Relaxed surfaces of Hf5B8Tl2 (R-3m)

Miller indices refer to the conventional cell with roughly a = 3.2 Å, c = 66.3 Å. A slab's termination, or an adsorbate's site, needn't be the most stable one. Unless it was free, the lattice is the bulk crystal's, which may come from another functional.

A (0001) slab (8 B, 5 Hf and 2 Tl atoms), relaxed in r2SCAN:
15
Lattice="3.1711 0 0 -1.5856 2.7463 0 0 0 33.8013" pbc="T T F"
Tl 0 0 7.427
Hf 1.586 0.915 10.043
B 0 0 11.703
B 0 1.831 11.701
Hf 1.586 0.915 13.436
B 0 0 15.17
B 0 1.831 15.17
Hf 1.586 0.915 16.901
B 0 0 18.631
B 0 1.831 18.631
Hf 1.586 0.915 20.365
B 0 0 22.1
B 0 1.831 22.098
Hf 1.586 0.915 23.759
Tl 0 1.831 26.374

A (11-20) slab (56 B, 35 Hf and 14 Tl atoms), relaxed in r2SCAN:
105
Lattice="5.4925 0 0 1.8308 21.7165 0 0 0 24.5134" pbc="T T F"
Tl 4.032 9.358 6.933
Tl 3.291 12.358 6.933
Hf 5.5 6.575 7.389
Hf 1.824 15.142 7.389
Hf 0 0 7.493
Hf 5.507 3.397 7.505
Hf 1.816 18.319 7.505
B 1.886 1.725 7.61
B 3.626 1.717 7.611
B 3.666 5.142 7.564
B 1.877 5.159 7.555
B 3.657 16.575 7.564
B 5.446 16.557 7.555
B 3.698 19.999 7.611
B 5.438 19.991 7.61
Tl 1.241 9.395 8.531
Tl 6.083 12.322 8.531
Hf 2.791 6.825 9.021
Hf 4.533 14.892 9.021
Hf 2.746 0 9.095
B 0.918 1.707 9.102
B 4.594 1.706 9.103
Hf 2.765 3.456 9.083
B 0.94 5.15 9.093
B 4.61 5.151 9.1
B 2.713 16.565 9.1
B 6.383 16.567 9.093
Hf 4.558 18.261 9.083
B 2.729 20.01 9.103
B 6.406 20.01 9.102
Tl 3.824 9.41 10.444
Tl 3.499 12.307 10.444
Hf 5.535 6.876 10.638
Hf 1.789 14.841 10.638
Hf 0 0 10.694
B 1.835 1.726 10.689
B 3.678 1.727 10.689
Hf 5.516 3.467 10.698
B 1.863 5.219 10.675
B 3.698 5.216 10.676
B 3.625 16.501 10.676
B 5.461 16.498 10.675
Hf 1.808 18.249 10.698
B 3.646 19.99 10.689
B 5.488 19.99 10.689
Hf 2.746 0 12.257
B 0.932 1.726 12.257
B 4.581 1.727 12.257
Hf 2.769 3.487 12.257
B 0.954 5.225 12.257
B 4.61 5.229 12.257
Hf 2.788 6.907 12.257
Tl 1.048 9.422 12.257
Tl 6.275 12.294 12.257
Hf 4.535 14.81 12.257
B 2.714 16.488 12.257
B 6.369 16.492 12.257
Hf 4.555 18.23 12.257
B 2.742 19.99 12.257
B 6.391 19.991 12.257
Hf 0 0 13.82
B 1.835 1.726 13.825
B 3.678 1.727 13.825
Hf 5.516 3.467 13.815
B 1.863 5.219 13.838
B 3.698 5.216 13.837
B 3.625 16.501 13.837
B 5.461 16.498 13.838
Hf 1.808 18.249 13.815
B 3.646 19.99 13.825
B 5.488 19.99 13.825
Hf 5.535 6.876 13.876
Hf 1.789 14.841 13.876
Tl 3.824 9.41 14.07
Tl 3.499 12.307 14.07
Hf 2.746 0 15.419
B 0.918 1.707 15.412
B 4.594 1.706 15.411
Hf 2.765 3.456 15.43
B 0.94 5.15 15.42
B 4.61 5.151 15.413
B 2.713 16.565 15.413
B 6.383 16.567 15.42
Hf 4.558 18.261 15.43
B 2.729 20.01 15.411
B 6.406 20.01 15.412
Hf 2.791 6.825 15.492
Hf 4.533 14.892 15.492
Tl 1.241 9.395 15.983
Tl 6.083 12.322 15.983
B 1.886 1.725 16.904
B 3.626 1.717 16.903
B 3.666 5.142 16.95
B 3.657 16.575 16.95
B 3.698 19.999 16.903
B 5.438 19.991 16.904
Hf 0 0 17.021
Hf 5.507 3.397 17.008
B 1.877 5.159 16.959
B 5.446 16.557 16.959
Hf 1.816 18.319 17.008
Hf 5.5 6.575 17.125
Hf 1.824 15.142 17.125
Tl 4.032 9.358 17.58
Tl 3.291 12.358 17.58

A (0 1 -1 11) slab (40 B, 25 Hf and 10 Tl atoms), relaxed in r2SCAN with the first 28 atoms held:
75
Lattice="3.1711 0 0 1.5856 23.9375 0 0 0 27.9899" pbc="T T F"
B 3.171 11.198 11.855
Hf 1.586 9.242 11.958
B 3.171 7.287 12.06
B 1.586 18.638 12.278
Hf 3.171 16.683 12.381
B 1.586 14.727 12.483
Tl 1.586 2.316 12.782
B 1.586 6.895 12.887
Hf 3.171 4.995 13.015
B 3.171 14.34 13.312
Hf 1.586 12.385 13.415
B 3.171 10.43 13.518
Hf 3.171 19.775 13.814
B 1.586 17.875 13.943
Tl 1.586 22.454 14.048
B 1.586 10.043 14.347
Hf 3.171 8.087 14.449
B 1.586 6.131 14.551
B 3.171 17.483 14.77
Hf 1.586 15.527 14.872
B 3.171 13.572 14.974
Tl 3.171 1.161 15.274
B 3.171 5.739 15.379
Hf 1.586 3.84 15.507
B 1.586 13.184 15.804
Hf 3.171 11.23 15.906
B 1.586 9.275 16.009
Hf 1.586 18.62 16.306
B 1.586 16.796 7.8
B 3.171 16.594 8.251
Hf 1.586 14.532 8.473
Tl 3.171 0.813 8.649
B 3.171 12.758 8.678
Hf 3.171 21.977 8.788
B 1.586 20.311 9.111
B 1.586 12.293 9.329
Hf 3.171 10.362 9.498
Tl 3.171 3.68 9.596
B 1.586 8.523 9.67
B 3.171 19.841 9.807
Hf 1.586 17.875 9.887
B 3.171 15.854 9.98
B 3.171 8.048 10.321
Hf 1.586 6.202 10.536
B 1.586 15.469 10.805
B 1.586 11.559 11.026
Hf 3.171 13.525 10.968
Hf 1.586 20.972 11.379
Tl 3.171 23.696 11.361
B 3.171 19.064 11.466
B 3.171 16.718 16.438
B 3.171 8.882 16.827
Hf 1.586 6.937 16.895
Tl 3.171 21.139 17.017
B 3.171 4.998 17.057
B 1.586 16.327 17.249
Hf 3.171 14.349 17.306
B 1.586 12.424 17.468
B 1.586 4.597 17.878
Hf 3.171 2.683 17.979
Tl 3.171 23.903 17.994
Hf 1.586 10.057 18.348
B 3.171 12.029 18.282
B 3.171 8.131 18.549
Hf 3.171 17.41 18.79
B 1.586 15.545 18.966
B 1.586 7.668 19.212
Hf 3.171 5.832 19.397
B 1.586 3.868 19.576
B 3.171 15.081 19.609
Hf 1.586 13.297 19.737
Tl 1.586 19.865 19.911
B 3.171 3.364 20.24
Hf 1.586 1.693 20.565
Tl 1.586 22.805 20.725

A (11-26) slab (56 B, 35 Hf and 14 Tl atoms), relaxed in r2SCAN with the first 39 atoms held:
105
Lattice="5.4925 0 0 1.8308 21.9468 0 0 0 26.3995" pbc="T T F"
Hf 1.831 16.686 11.13
Tl 0.915 7.698 11.42
B 3.662 18.402 11.381
B 5.493 18.399 11.38
Hf 1.831 20.114 11.631
Tl 0.915 10.583 11.841
B 3.662 21.829 11.881
B 5.493 21.826 11.881
Hf 5.493 1.595 12.131
Hf 4.577 13.085 12.207
B 1.831 3.316 12.383
B 3.662 3.308 12.381
B 2.746 14.737 12.448
B 6.408 14.744 12.449
Hf 5.493 4.967 12.624
Hf 4.577 16.457 12.699
B 2.746 18.17 12.949
B 6.408 18.173 12.95
Tl 3.662 7.469 12.989
Hf 4.577 19.885 13.2
Tl 3.662 10.354 13.41
B 2.746 21.597 13.45
B 6.408 21.6 13.45
Hf 2.746 1.366 13.7
Hf 1.831 12.856 13.776
B 0.915 3.079 13.95
B 4.577 3.086 13.952
B 3.662 14.515 14.018
B 5.493 14.507 14.017
Hf 2.746 4.738 14.193
Hf 1.831 16.228 14.268
B 3.662 17.944 14.519
B 5.493 17.941 14.518
Tl 0.915 7.24 14.558
Hf 1.831 19.656 14.769
Tl 0.915 10.125 14.979
B 3.662 21.37 15.019
B 5.493 21.368 15.019
Hf 5.493 1.137 15.269
Hf 1.798 14.117 7.458
B 3.68 15.466 7.803
B 5.468 15.48 7.803
Tl 0.891 8.247 7.996
Hf 1.829 17.23 8
Tl 6.326 11.271 8.174
B 3.705 18.868 8.337
B 5.45 18.866 8.334
Hf 1.831 20.586 8.47
B 1.877 0.325 8.836
B 3.618 0.326 8.835
Hf 5.495 2.016 8.979
Hf 4.567 13.632 9.042
B 1.854 3.737 9.294
B 3.65 3.734 9.302
Hf 5.501 5.196 9.334
B 2.738 15.271 9.326
B 6.406 15.277 9.33
Tl 3.651 7.747 9.525
Hf 4.572 16.942 9.546
Tl 3.578 10.759 9.793
B 2.739 18.664 9.818
B 6.414 18.663 9.818
Hf 4.578 20.351 10.055
B 0.909 0.094 10.308
B 4.586 0.094 10.308
Hf 2.749 1.827 10.543
Hf 1.839 13.343 10.596
B 0.915 3.5 10.814
B 4.587 3.508 10.816
B 3.657 14.979 10.885
B 5.493 14.975 10.884
Hf 2.753 5.169 11
Hf 4.57 12.654 15.399
B 1.831 2.848 15.516
B 3.666 2.844 15.514
B 2.736 14.315 15.583
B 6.409 14.323 15.585
Hf 5.485 4.48 15.803
Hf 4.574 15.996 15.856
B 2.738 17.729 16.091
B 6.414 17.729 16.091
Hf 4.577 19.418 16.344
Tl 3.745 7.064 16.606
B 2.74 21.107 16.582
B 6.416 21.106 16.582
Hf 2.751 0.881 16.854
Tl 3.672 10.076 16.874
B 0.917 2.546 17.069
B 4.585 2.552 17.073
Hf 1.822 12.627 17.065
B 3.674 14.089 17.097
B 5.469 14.086 17.105
Hf 2.756 4.191 17.357
Hf 1.829 15.807 17.421
B 3.706 17.497 17.565
B 5.447 17.498 17.563
Hf 1.831 19.183 17.929
B 3.705 20.904 18.066
B 5.449 20.902 18.062
Tl 0.998 6.552 18.225
Hf 5.495 0.593 18.4
Tl 0.94 9.576 18.403
B 1.855 2.343 18.596
B 3.643 2.357 18.597
Hf 5.525 3.706 18.941

A (11-29) slab (56 B, 35 Hf and 14 Tl atoms), relaxed in r2SCAN with the first 43 atoms held:
105
Lattice="5.4925 0 0 -0.9154 22.2313 0 0 0 27.2339" pbc="T T F"
B 1.831 1.69 11.632
B 3.662 1.682 11.631
Tl 0.915 8.977 11.606
B 0 16.807 11.697
B 3.662 16.809 11.698
Hf 0 3.321 11.99
Hf 4.577 11.447 12.147
Hf 1.831 18.5 12.068
B 0 20.19 12.438
B 3.662 20.192 12.439
Tl 3.662 5.79 12.531
B 0.915 13.085 12.505
B 2.746 13.078 12.504
Hf 1.831 21.883 12.809
Hf 4.577 14.777 12.876
B 0.915 1.343 13.18
B 4.577 1.351 13.181
Tl 3.662 8.638 13.154
B 0.915 16.47 13.247
B 2.746 16.468 13.246
Hf 2.746 2.981 13.539
Hf 4.577 18.16 13.617
Hf 1.831 11.108 13.695
B 0.915 19.853 13.988
B 2.746 19.85 13.987
Tl 0.915 5.451 14.079
B 0 12.739 14.053
B 3.662 12.746 14.054
Hf 1.831 14.437 14.425
Hf 4.577 21.544 14.358
B 1.831 1.011 14.73
B 3.662 1.004 14.729
Tl 0.915 8.299 14.703
B 0 16.128 14.795
B 3.662 16.131 14.796
Hf 0 2.642 15.087
Hf 4.577 10.769 15.244
Hf 1.831 17.821 15.166
B 0 19.511 15.536
B 3.662 19.514 15.537
Tl 3.662 5.112 15.628
B 0.915 12.407 15.603
B 2.746 12.399 15.601
Hf 1.808 12.829 7.482
B 3.685 14.138 7.936
B -0.022 14.153 7.93
Tl 1.019 9.903 8.074
Hf 1.828 15.892 8.247
B -0.042 17.494 8.693
B 3.704 17.494 8.696
Tl 3.747 6.3 9.011
Hf 4.568 12.223 9.044
Hf 1.832 19.203 8.953
B 2.74 13.843 9.438
B 0.915 13.852 9.44
B -0.046 20.864 9.435
B 3.706 20.864 9.436
Tl 3.668 9.311 9.594
Hf 2.747 0.316 9.703
Hf 4.573 15.491 9.77
B 4.602 2.024 10.145
B 0.889 2.02 10.154
B 0.92 17.188 10.161
B 2.738 17.186 10.161
Hf 2.746 3.475 10.28
Hf 4.576 18.855 10.515
Hf 1.842 11.835 10.566
Tl 0.986 6.112 10.689
B 0.923 20.523 10.886
B 2.739 20.523 10.887
B 0.002 13.435 10.964
B 3.659 13.44 10.967
Hf 0.001 0.011 11.244
Hf 1.83 15.131 11.355
Hf 1.832 21.189 15.879
Hf 4.576 14.078 15.99
B 0.918 0.649 16.266
B 4.575 0.654 16.27
B 0.923 15.798 16.347
B 2.738 15.798 16.348
Tl 3.591 7.977 16.545
Hf 2.735 2.254 16.668
Hf 4.578 17.466 16.719
Hf 1.831 10.614 16.954
B -0.025 12.065 17.088
B 3.688 12.069 17.079
B 0.923 19.134 17.073
B 2.741 19.133 17.073
Hf 1.83 13.774 17.531
Hf 4.581 20.829 17.464
Tl 0.909 4.778 17.64
B 1.837 0.246 17.796
B 3.662 0.237 17.794
B -0.044 15.457 17.797
B 3.708 15.456 17.799
Hf 0.009 1.866 18.19
Tl 0.83 7.789 18.222
Hf 1.83 17.117 18.281
B -0.042 18.827 18.538
B 3.704 18.827 18.541
Hf 1.834 20.429 18.987
Tl 3.558 4.186 19.16
B -0.023 22.183 19.297
B 3.684 22.167 19.304
Hf 2.77 1.26 19.752

A (1 1 -2 12) slab (56 B, 35 Hf and 14 Tl atoms), relaxed in r2SCAN with the first 45 atoms held:
105
Lattice="5.4925 0 0 1.8308 22.6237 0 0 0 27.985" pbc="T T F"
Hf 4.577 20.17 11.92
B 3.662 14.74 11.985
B 5.493 14.737 11.985
Tl 3.662 3.69 12.062
Hf 4.577 9.36 12.066
B 2.746 21.832 12.405
B 6.408 21.84 12.407
B 0.915 10.969 12.536
B 2.746 10.962 12.534
Hf 1.831 16.401 12.471
Hf 2.746 0.818 12.875
Tl 3.662 6.488 12.879
Hf 4.577 12.631 13.021
B 3.662 18.064 12.956
B 5.493 18.062 12.956
Hf 1.831 19.726 13.442
B 2.746 14.293 13.507
B 6.408 14.295 13.507
Tl 0.915 3.245 13.584
Hf 1.831 8.915 13.588
B 3.662 21.395 13.929
B 5.493 21.388 13.927
Hf 4.577 15.956 13.992
B 3.662 10.525 14.058
B 5.493 10.518 14.056
Hf 5.493 0.374 14.397
Tl 0.915 6.044 14.401
Hf 1.831 12.187 14.543
B 2.746 17.617 14.478
B 6.408 17.62 14.478
B 5.493 13.848 15.029
B 3.662 13.851 15.029
Hf 4.577 19.281 14.964
Tl 3.662 2.801 15.106
Hf 4.577 8.471 15.11
B 2.746 20.943 15.449
Hf 1.831 15.512 15.514
B 6.408 20.951 15.451
B 0.915 10.08 15.58
B 2.746 10.073 15.578
Tl 3.662 5.599 15.923
Hf 4.577 22.553 15.919
B 3.662 17.175 16
B 5.493 17.173 16
Hf 4.577 11.742 16.065
Hf 1.828 11.091 7.49
Tl 1.176 8.184 7.761
B 3.695 12.354 8.05
B 5.472 12.357 8.051
Hf 1.834 14.077 8.479
Hf 4.577 10.351 9.012
B 3.705 15.637 9.035
B 5.453 15.635 9.035
Tl 3.764 7.375 9.265
Hf 1.831 17.318 9.411
B 2.749 11.949 9.525
B 6.415 11.954 9.527
Hf 4.579 13.566 9.974
B 3.707 18.939 10.008
B 5.447 18.94 10.006
Tl 0.759 4.109 10.221
Hf 1.83 20.594 10.391
Hf 1.845 9.882 10.512
B 2.741 15.224 10.479
B 6.414 15.226 10.479
Hf 4.577 16.861 10.948
Tl 0.957 7.007 10.984
B 3.665 11.437 11.021
B 5.498 11.427 11.02
B 3.686 22.269 10.951
B 5.464 22.266 10.956
Hf 5.486 1.085 11.179
B 2.739 18.498 11.431
B 6.416 18.497 11.43
Hf 1.83 13.094 11.529
Hf 1.831 18.818 16.456
B 2.738 13.415 16.555
B 6.416 13.415 16.554
Hf 1.838 8.204 16.806
Tl 0.874 2.282 17.001
B 3.69 9.646 17.029
B 5.468 9.643 17.034
Hf 4.577 15.051 17.037
B 3.656 20.485 16.965
B 5.489 20.476 16.964
B 2.74 16.686 17.506
B 6.414 16.689 17.506
Hf 1.817 22.031 17.473
Hf 1.832 11.319 17.594
Tl 1.072 5.18 17.764
B 3.707 12.973 17.979
B 5.447 12.973 17.977
Hf 4.576 18.346 18.011
B 2.74 19.958 18.458
B 6.405 19.964 18.46
Hf 1.83 14.594 18.574
Tl 3.559 1.914 18.72
B 3.701 16.277 18.95
B 5.449 16.276 18.95
Hf 4.578 21.562 18.973
Hf 1.828 17.836 19.506
B 3.683 19.555 19.934
B 5.459 19.558 19.935
Tl 0.655 1.104 20.224
Hf 1.833 20.821 20.495

A (1 0 -1 10) slab (40 B, 25 Hf and 10 Tl atoms), relaxed in r2SCAN with the first 39 atoms held:
75
Lattice="3.1711 0 0 0 23.567 0 0 0 29.9062" pbc="T T F"
Tl 0 5.659 11.856
B 1.586 21.598 12.092
B 0 14.147 12.252
Hf 0 23.499 12.284
Hf 1.586 16.1 12.422
Hf 0 8.7 12.561
B 0 18.052 12.593
B 1.586 10.601 12.753
Tl 0 2.973 12.989
B 1.586 18.405 13.437
B 0 10.95 13.6
Hf 0 20.358 13.608
Hf 1.586 12.908 13.768
B 1.586 22.317 13.776
B 0 14.861 13.938
Tl 1.586 6.726 14.387
B 0 22.665 14.622
Hf 1.586 0.999 14.814
B 1.586 15.214 14.783
Hf 0 17.167 14.953
Hf 1.586 9.767 15.092
B 1.586 19.119 15.124
B 0 11.668 15.284
Tl 1.586 4.04 15.519
B 0 19.472 15.968
B 1.586 12.017 16.131
Hf 1.586 21.425 16.138
Hf 0 13.975 16.299
B 0 23.383 16.306
B 1.586 15.928 16.469
Tl 0 7.793 16.918
B 1.586 0.165 17.153
Hf 0 2.066 17.345
B 0 16.281 17.313
Hf 1.586 18.233 17.484
Hf 0 10.834 17.623
B 0 20.186 17.654
B 1.586 12.735 17.815
Tl 0 5.107 18.05
Hf 0 6.868 7.442
B 1.586 8.496 7.825
B 0 8.929 8.53
Tl 1.586 4.49 8.672
Hf 1.586 10.86 8.758
B 0 12.663 9.002
B 1.586 13.116 9.676
Hf 0 15.075 9.919
Hf 1.586 7.627 10.043
Tl 1.586 1.881 10.23
B 0 9.571 10.227
B 1.586 16.885 10.163
B 0 17.355 10.839
B 1.586 9.918 11.059
Hf 1.586 19.317 11.117
Hf 0 11.852 11.293
B 1.586 13.811 11.405
B 0 21.157 11.365
B 0 13.176 18.541
B 1.586 20.523 18.501
Hf 0 22.482 18.613
B 1.586 0.848 18.847
Hf 1.586 15.016 18.79
B 0 16.978 19.067
B 0 1.196 19.679
Tl 1.586 8.885 19.676
B 1.586 17.448 19.744
Hf 1.586 3.139 19.864
Hf 0 19.258 19.988
B 1.586 21.217 20.23
B 0 21.67 20.904
Hf 1.586 23.473 21.148
Tl 1.586 6.276 21.234
B 0 1.837 21.377
B 1.586 2.27 22.081
Hf 0 3.898 22.464

A (10-14) slab (32 B, 20 Hf and 8 Tl atoms), relaxed in r2SCAN:
60
Lattice="3.1711 0 0 0 22.023 0 0 0 30.4234" pbc="T T F"
B 0 15.799 7.95
B 1.586 15.869 8.446
Hf 0 17.794 9.155
Hf 0 14.334 9.695
B 1.586 19.467 9.83
Tl 1.586 11.708 10.131
B 1.586 16.162 10.298
B 0 19.729 10.574
Tl 1.586 8.86 11.024
B 0 16.311 11.192
Hf 1.586 21.559 11.219
B 0 1.248 11.851
Hf 1.586 18.13 11.862
Hf 1.586 14.796 12.356
B 0 20.013 12.405
B 1.586 1.547 12.597
Hf 0 6.748 12.671
B 0 16.573 13.007
Hf 0 3.355 13.266
B 1.586 20.169 13.291
Tl 0 12.387 13.378
B 1.586 5.244 13.815
Tl 0 9.555 13.943
B 1.586 16.716 13.907
Hf 0 22.003 13.903
B 1.586 1.845 14.435
Hf 0 18.598 14.518
B 0 5.418 14.701
Hf 0 15.249 15.126
B 1.586 20.454 15.108
B 0 2.025 15.315
Hf 1.586 7.231 15.297
B 1.586 17.062 15.723
Hf 1.586 3.882 15.905
B 0 20.634 15.988
Hf 1.586 0.477 16.52
B 0 5.764 16.516
Tl 1.586 12.925 16.48
B 0 17.236 16.609
Tl 1.586 10.093 17.046
B 0 2.311 17.132
Hf 1.586 19.124 17.158
B 1.586 5.907 17.417
Hf 1.586 15.731 17.752
B 0 20.933 17.827
B 1.586 2.467 18.019
Hf 0 7.684 18.068
Hf 0 4.35 18.561
B 1.586 21.231 18.572
Hf 0 0.921 19.204
B 1.586 6.169 19.231
Tl 0 13.619 19.4
B 1.586 2.75 19.849
B 0 6.318 20.126
Tl 0 10.771 20.292
B 0 3.013 20.594
Hf 1.586 8.145 20.729
Hf 1.586 4.686 21.268
B 0 6.611 21.977
B 1.586 6.68 22.473
